Relaxed point defects in SrMnSi2 (Cmcm)

Each is one defect in a periodic cell, named by the atoms that it adds and removes. Nearby atoms may have rearranged, and its site needn't be the most stable one. Unless it was free, the lattice is the bulk crystal's, which may come from another functional.

One Sr vacancy (Mn20Si40Sr19, net moment 0.6 μB), relaxed in r2SCAN:
79
Lattice="4.383 0 -8.4701 -8.7659 0 -4.235 -17.5318 17.5799 -8.4701" pbc="T T T"
Si -19.776 17.025 -20.129
Mn -15.344 13.201 -17.993
Sr -17.532 15.839 -17.999
Sr -15.343 10.554 -15.881
Mn -17.533 13.196 -15.883
Mn -13.149 13.199 -15.881
Si -19.724 14.576 -15.886
Si -15.343 14.591 -15.879
Si -19.722 17.012 -15.912
Si -15.288 17.025 -15.869
Mn -8.766 4.376 -13.764
Sr -10.957 7.015 -13.764
Si -13.148 9.376 -13.761
Si -8.766 9.373 -13.764
Si -17.533 11.82 -13.764
Si -13.149 11.82 -13.766
Si -8.766 11.817 -13.764
Mn -19.723 13.201 -13.764
Mn -15.344 13.202 -13.767
Mn -10.954 13.201 -13.77
Sr -21.913 15.835 -13.764
Sr -17.533 15.835 -13.763
Sr -13.147 15.828 -13.77
Mn -6.538 4.344 -11.646
Mn -2.228 4.344 -11.647
Si -8.761 5.752 -11.646
Si -4.383 5.78 -11.646
Si -13.149 8.191 -11.648
Si -8.764 8.191 -11.646
Si -4.383 8.198 -11.646
Sr -15.34 10.555 -11.646
Sr -10.957 10.554 -11.646
Mn -17.531 13.195 -11.645
Mn -13.149 13.195 -11.648
Si -19.722 14.576 -11.642
Si -15.34 14.577 -11.646
Si -19.724 17.012 -11.615
Si -15.34 17.014 -11.646
Si -2.232 0.61 -9.567
Mn -4.385 4.339 -9.571
Si -6.538 0.612 -9.539
Si 2.232 0.61 -9.49
Si -6.592 3.012 -9.518
Si -2.182 3.008 -9.519
Mn -8.769 4.39 -9.524
Sr -10.957 7.018 -9.529
Sr -6.575 7.015 -9.528
Si -17.533 9.376 -9.531
Si -13.149 9.375 -9.531
Si -8.765 9.375 -9.527
Si -17.532 11.82 -9.527
Si -13.148 11.82 -9.528
Mn -15.337 13.202 -9.525
Sr -17.534 15.828 -9.522
Sr -8.769 1.771 -7.411
Sr -4.38 1.771 -7.412
Sr 0.005 1.761 -7.41
Mn -10.962 4.384 -7.411
Mn -6.574 4.379 -7.411
Mn -2.187 4.384 -7.412
Si -8.766 5.748 -7.399
Si -4.383 5.748 -7.424
Si -13.153 5.752 -7.411
Si -13.15 8.191 -7.412
Si -8.765 8.191 -7.409
Sr -15.338 10.554 -7.412
Sr -10.958 10.554 -7.411
Mn -13.148 13.196 -7.409
Si -15.338 14.591 -7.413
Si -6.611 0.612 -5.284
Si -2.191 0.589 -5.294
Si -10.967 3.008 -5.304
Si -6.557 3.012 -5.305
Si -2.191 3.017 -5.294
Mn -8.764 4.339 -5.252
Mn -4.38 4.39 -5.299
Sr -10.958 7.015 -5.294
Sr -6.573 7.015 -5.295
Sr -4.388 1.761 -3.178

One Mn vacancy (Mn19Si40Sr20, net moment 4.6 μB), relaxed in r2SCAN:
79
Lattice="4.383 0 -8.4701 -8.7659 0 -4.235 -17.5318 17.5799 -8.4701" pbc="T T T"
Mn -15.367 13.189 -18.01
Sr -17.532 15.822 -17.999
Sr -15.309 10.626 -15.879
Sr -10.988 10.626 -15.883
Mn -17.561 13.189 -15.881
Si -19.742 14.556 -15.88
Si -15.448 14.566 -15.878
Si -19.725 16.987 -15.89
Si -15.345 16.957 -15.875
Si -6.573 3.012 -13.76
Mn -8.766 4.395 -13.764
Sr -10.962 7.036 -13.765
Si -8.766 9.387 -13.764
Si -17.544 11.815 -13.769
Si -8.766 11.81 -13.764
Mn -19.723 13.187 -13.764
Mn -15.375 13.186 -13.751
Mn -10.93 13.189 -13.753
Sr -13.149 15.721 -13.819
Sr -21.898 15.813 -13.771
Sr -17.549 15.813 -13.756
Si -13.149 9.416 -13.749
Si -13.15 11.827 -13.745
Si -8.756 8.212 -11.65
Mn -13.151 13.163 -11.655
Si -24.101 16.957 -11.653
Sr -4.383 1.747 -11.646
Mn -6.57 4.396 -11.645
Si -8.765 5.774 -11.648
Si -4.383 5.788 -11.646
Si -13.148 8.196 -11.643
Si -4.383 8.237 -11.646
Sr -15.34 10.557 -11.646
Sr -10.961 10.553 -11.641
Mn -17.529 13.163 -11.637
Si -19.704 14.556 -11.648
Si -15.34 14.551 -11.646
Si -19.722 16.987 -11.638
Si -15.34 16.973 -11.646
Si -6.571 0.566 -9.528
Si -2.203 0.571 -9.539
Si 2.203 0.571 -9.518
Si -6.575 3.009 -9.531
Si -2.193 3.012 -9.532
Mn -8.761 4.394 -9.533
Mn -4.383 4.395 -9.535
Sr -10.957 7.028 -9.529
Sr -6.567 7.035 -9.531
Si -17.532 9.416 -9.544
Si -13.161 9.38 -9.526
Si -8.754 9.38 -9.532
Si -17.531 11.827 -9.548
Si -13.137 11.815 -9.524
Mn -15.305 13.186 -9.541
Sr -17.531 15.721 -9.473
Sr -8.765 1.754 -7.405
Sr -4.384 1.754 -7.417
Sr -0.001 1.76 -7.414
Mn -10.961 4.391 -7.407
Mn -6.574 4.385 -7.411
Mn -2.188 4.391 -7.416
Si -13.15 5.774 -7.409
Si -8.767 5.762 -7.414
Si -4.381 5.762 -7.408
Si -13.159 8.212 -7.407
Si -8.766 8.196 -7.415
Sr -10.954 10.553 -7.417
Mn -13.119 13.189 -7.412
Si -15.232 14.566 -7.414
Si -6.578 0.566 -5.295
Si -2.191 0.587 -5.294
Si -6.574 3.009 -5.291
Si -2.191 3.02 -5.294
Mn -8.766 4.395 -5.287
Mn -4.388 4.394 -5.29
Sr -10.953 7.036 -5.293
Sr -6.582 7.035 -5.292
Sr -4.382 1.76 -3.174
Mn -6.579 4.396 -3.178

One Si vacancy (Mn20Si39Sr20, net moment 0.3 μB), relaxed in r2SCAN:
79
Lattice="4.383 0 -8.4701 -8.7659 0 -4.235 -17.5318 17.5799 -8.4701" pbc="T T T"
Si -19.727 16.96 -20.114
Mn -15.348 13.15 -18.001
Sr -17.532 15.778 -17.999
Sr -15.239 10.474 -15.888
Sr -11.058 10.474 -15.874
Mn -17.51 13.144 -15.891
Mn -13.149 13.136 -15.881
Si -19.711 14.521 -15.878
Si -15.335 14.525 -15.885
Si -10.963 14.525 -15.878
Si -19.722 16.948 -15.879
Si -15.337 16.96 -15.883
Mn -8.766 4.354 -13.764
Sr -11.036 6.987 -13.78
Si -8.766 9.351 -13.764
Si -17.521 11.779 -13.784
Si -8.766 11.766 -13.764
Mn -19.723 13.15 -13.764
Mn -15.34 13.157 -13.765
Mn -10.95 13.15 -13.762
Sr -21.916 15.784 -13.759
Sr -17.53 15.784 -13.768
Sr -13.147 15.777 -13.764
Si -13.145 11.807 -13.712
Si -13.141 9.375 -13.648
Mn -6.586 4.323 -11.65
Si -8.776 5.716 -11.658
Si -8.719 8.139 -11.669
Mn -17.536 13.176 -11.68
Sr -4.383 1.765 -11.646
Si -4.383 5.537 -11.646
Si -13.169 8.201 -11.575
Sr -15.34 10.541 -11.646
Sr -10.949 10.52 -11.632
Mn -13.145 13.176 -11.613
Si -19.735 14.521 -11.65
Si -15.34 14.53 -11.646
Si -19.724 16.948 -11.649
Si -15.34 16.951 -11.646
Sr -6.49 6.987 -9.572
Si -17.54 9.375 -9.644
Si -8.759 9.354 -9.571
Si -17.535 11.807 -9.581
Si -6.577 0.544 -9.525
Si -2.188 0.544 -9.522
Si -6.585 2.968 -9.518
Si -2.18 2.966 -9.514
Mn -4.384 4.32 -9.493
Mn -8.759 4.357 -9.536
Sr -10.957 6.985 -9.529
Si -13.156 9.354 -9.486
Si -13.16 11.779 -9.508
Mn -15.341 13.157 -9.528
Sr -17.534 15.777 -9.529
Si -8.746 8.201 -7.482
Sr -8.768 1.715 -7.415
Sr -4.381 1.715 -7.408
Sr 0 1.72 -7.408
Mn -10.937 4.358 -7.411
Mn -6.574 4.359 -7.411
Mn -2.212 4.358 -7.412
Si -13.139 5.716 -7.4
Si -8.75 5.742 -7.437
Si -4.399 5.742 -7.385
Si -13.196 8.139 -7.388
Sr -10.966 10.52 -7.426
Mn -13.171 13.144 -7.402
Si -6.572 0.544 -5.298
Si -2.191 0.551 -5.294
Si -10.969 2.966 -5.308
Si -6.564 2.968 -5.304
Si -2.191 2.987 -5.294
Mn -8.765 4.32 -5.329
Mn -4.39 4.357 -5.287
Sr -10.878 6.987 -5.277
Sr -6.659 6.987 -5.25
Sr -4.383 1.72 -3.18
Mn -6.563 4.323 -3.172
Si -2.195 0.544 -1.065
